Relaxed structures from a DFT study of HfCp(NMe2)3 adsorbed on bare RuO2(110)

They can include metastable forms and reference structures, such as a clean host or a free molecule. Learned potentials proposed many of the starting structures, and made any amorphous part.

A slab (11 C, 23 H, 1 Hf, 3 N, 72 O and 36 Ru atoms, net moment 6.9 μB), relaxed in vdW-DF2 with the first 36 atoms held:
146
Lattice="11.6063 0 0 -4.2956 10.7821 0 0 0 34.0362" pbc="T T F"
O 0 0 5.157
O 8.956 1.797 5.157
O 6.306 3.593 5.157
O 3.655 5.391 5.157
O 1.006 7.188 5.157
O -1.644 8.985 5.157
O 2.441 0.748 6.425
Ru 4.477 0.898 6.425
Ru 10.28 0.898 6.425
O 6.514 1.049 6.425
O -0.208 2.545 6.425
Ru 1.828 2.695 6.425
Ru 7.63 2.695 6.425
O 3.865 2.846 6.425
O 8.747 4.342 6.425
Ru -0.822 4.493 6.425
Ru 4.981 4.493 6.425
O 1.214 4.642 6.425
O 6.097 6.139 6.425
Ru 2.331 6.29 6.425
Ru 8.134 6.29 6.425
O -1.436 6.44 6.425
O 3.447 7.936 6.425
Ru -0.32 8.086 6.425
Ru 5.483 8.086 6.425
O 7.519 8.237 6.425
O 0.797 9.732 6.425
Ru -2.969 9.883 6.425
Ru 2.833 9.883 6.425
O 4.869 10.034 6.425
O 0 0 7.691
O 8.956 1.797 7.691
O 6.306 3.593 7.691
O 3.655 5.391 7.691
O 1.006 7.188 7.691
O -1.644 8.985 7.691
O 4.473 0.888 8.366
O 1.819 2.687 8.367
O -0.837 4.489 8.375
O 8.121 6.286 8.391
O 5.485 8.073 8.392
O 2.838 9.867 8.374
O 6.923 1.639 9.645
Ru 3.147 1.792 9.62
Ru 0.496 3.592 9.616
O 1.613 5.239 9.646
Ru 9.435 5.4 9.649
Ru 1.511 10.773 9.611
O 2.029 0.139 9.681
Ru 8.953 1.789 9.694
O -0.621 1.938 9.683
O 4.267 3.439 9.65
Ru 6.305 3.584 9.672
O 8.333 3.737 9.684
Ru 3.649 5.386 9.672
O 5.688 5.534 9.687
O -1.036 7.038 9.666
Ru 0.999 7.182 9.693
Ru 6.807 7.185 9.674
O 3.039 7.326 9.685
O 7.923 8.832 9.67
Ru -1.65 8.978 9.696
Ru 4.176 8.966 9.651
O 0.386 9.125 9.681
O 5.278 10.627 9.669
Ru 7.307 10.774 9.697
O 4.48 0.897 10.873
O 1.825 2.694 10.889
O -0.82 4.5 10.877
O 2.841 9.889 10.882
O 8.14 6.306 10.96
O 5.497 8.098 10.96
O 6.293 3.525 11.64
O 3.602 5.35 11.639
O 8.941 1.754 11.689
O 0.969 7.159 11.685
O -1.672 8.946 11.674
O 7.288 10.744 11.677
Ru 4.465 0.853 12.796
Ru 1.807 2.667 12.822
Ru 4.9 4.366 12.824
Ru -0.823 4.472 12.795
Ru 2.817 9.874 12.801
O 2.449 0.741 12.93
O -0.209 2.557 12.95
O 3.825 2.763 12.926
O 8.761 4.319 12.899
O 3.419 7.94 12.899
Ru 10.275 0.884 13.031
O 6.476 1.034 13.01
Ru 7.645 2.67 12.978
O 1.215 4.608 12.993
O 6.078 6.106 12.999
Ru 2.301 6.293 12.969
Ru 8.161 6.252 12.983
O -1.441 6.387 13.037
Ru -0.332 8.069 13.033
Ru 5.436 8.099 12.985
O 0.807 9.733 12.95
Ru -2.985 9.858 13.013
O 4.826 10.013 13.038
O 7.485 8.189 13.105
O 0.046 0.064 14.157
O 8.97 1.796 14.153
O 0.995 7.195 14.154
O -1.607 9.034 14.155
O 6.304 3.723 14.302
O 3.783 5.449 14.274
Hf 5.712 5.594 15.026
N 8.027 5.955 15.324
N 5.198 7.865 15.327
H 1.427 2.215 15.403
H 8.358 3.823 15.444
H -1.772 4.796 15.371
H 3.415 9.067 15.406
H 3.11 7.322 15.454
H -3.194 8.046 15.597
H 6.963 9.056 15.586
C 8.803 4.756 15.762
C 3.79 8.098 15.776
C 2.017 2.962 15.93
H 5.475 9.891 15.947
H -1.832 7.016 15.954
C 8.685 7.099 16.029
C 5.988 8.927 16.025
H 0.54 4.674 16.113
H 3.908 1.923 16.232
C 3.283 2.791 16.376
C 1.512 4.276 16.366
H 6.039 2.728 16.663
H 8.896 4.758 16.858
H 3.764 8.166 16.874
C 2.453 4.904 17.1
H 8.417 7.093 17.097
H 6.096 8.684 17.093
N 5.046 4.547 17.189
C 3.637 3.965 17.286
C 6.029 3.438 17.485
H 7.024 3.864 17.588
H 2.365 5.876 17.559
H 4.52 6.427 18.065
C 5.211 5.607 18.245
H 6.232 5.991 18.207
H 3.56 3.569 18.318
H 5.759 2.937 18.422
H 5.026 5.194 19.244

A slab (72 O and 36 Ru atoms, net moment 7.7 μB), relaxed in vdW-DF2 with the first 36 atoms held:
108
Lattice="11.6063 0 0 -4.2956 10.7821 0 0 0 34.0362" pbc="T T F"
O 0 0 5.157
O 8.956 1.797 5.157
O 6.306 3.593 5.157
O 3.655 5.391 5.157
O 1.006 7.188 5.157
O -1.644 8.985 5.157
O 2.441 0.748 6.425
Ru 4.477 0.898 6.425
Ru 10.28 0.898 6.425
O 6.514 1.049 6.425
O -0.208 2.545 6.425
Ru 1.828 2.695 6.425
Ru 7.63 2.695 6.425
O 3.865 2.846 6.425
O 8.747 4.342 6.425
Ru -0.822 4.493 6.425
Ru 4.981 4.493 6.425
O 1.214 4.642 6.425
O 6.097 6.139 6.425
Ru 2.331 6.29 6.425
Ru 8.134 6.29 6.425
O -1.436 6.44 6.425
O 3.447 7.936 6.425
Ru -0.32 8.086 6.425
Ru 5.483 8.086 6.425
O 7.519 8.237 6.425
O 0.797 9.732 6.425
Ru -2.969 9.883 6.425
Ru 2.833 9.883 6.425
O 4.869 10.034 6.425
O 0 0 7.691
O 8.956 1.797 7.691
O 6.306 3.593 7.691
O 3.655 5.391 7.691
O 1.006 7.188 7.691
O -1.644 8.985 7.691
O 4.479 0.899 8.368
O 1.829 2.696 8.368
O -0.821 4.493 8.368
O 8.135 6.29 8.368
O 5.484 8.087 8.368
O 2.834 9.884 8.368
Ru 5.805 0.001 9.62
Ru 3.154 1.798 9.62
Ru 0.504 3.595 9.62
Ru -2.146 5.392 9.62
Ru 6.81 7.189 9.62
Ru 4.159 8.986 9.62
Ru 0.001 0.001 9.7
O 2.035 0.147 9.673
O 6.924 1.652 9.675
Ru 8.958 1.798 9.701
O -0.615 1.944 9.672
O 4.274 3.449 9.674
Ru 6.307 3.595 9.702
O 8.34 3.74 9.673
O 1.624 5.246 9.674
Ru 3.657 5.392 9.701
O 5.69 5.538 9.673
O -1.026 7.043 9.675
Ru 1.007 7.189 9.701
O 3.04 7.335 9.672
O 7.929 8.84 9.674
Ru -1.644 8.986 9.702
O 0.39 9.132 9.673
O 5.279 10.637 9.674
O 4.479 0.899 10.886
O 1.829 2.696 10.887
O -0.821 4.493 10.886
O 8.135 6.29 10.886
O 5.484 8.087 10.886
O 2.834 9.884 10.886
O 0.001 0.002 11.679
O 8.96 1.798 11.679
O 6.307 3.597 11.68
O 3.657 5.394 11.679
O 1.009 7.189 11.68
O -1.643 8.987 11.68
Ru 4.481 0.9 12.805
Ru 1.83 2.697 12.806
Ru -0.82 4.494 12.806
Ru 8.136 6.291 12.805
Ru 5.486 8.088 12.806
Ru 2.835 9.886 12.806
O 2.46 0.775 12.972
Ru 10.284 0.9 13.039
O 6.501 1.026 12.97
O -0.189 2.572 12.973
Ru 7.634 2.697 13.033
O 3.85 2.823 12.971
O 8.767 4.368 12.97
Ru 4.983 4.495 13.036
O 1.2 4.62 12.974
O 6.116 6.166 12.972
Ru 2.333 6.292 13.039
O -1.45 6.417 12.97
O 3.467 7.964 12.975
Ru -0.317 8.088 13.033
O 7.505 8.214 12.971
O 0.816 9.76 12.97
Ru -2.969 9.886 13.036
O 4.855 10.01 12.972
O 6.308 3.596 14.149
O -1.644 8.988 14.149
O 0.002 0.002 14.157
O 8.96 1.798 14.154
O 3.658 5.393 14.157
O 1.009 7.189 14.153
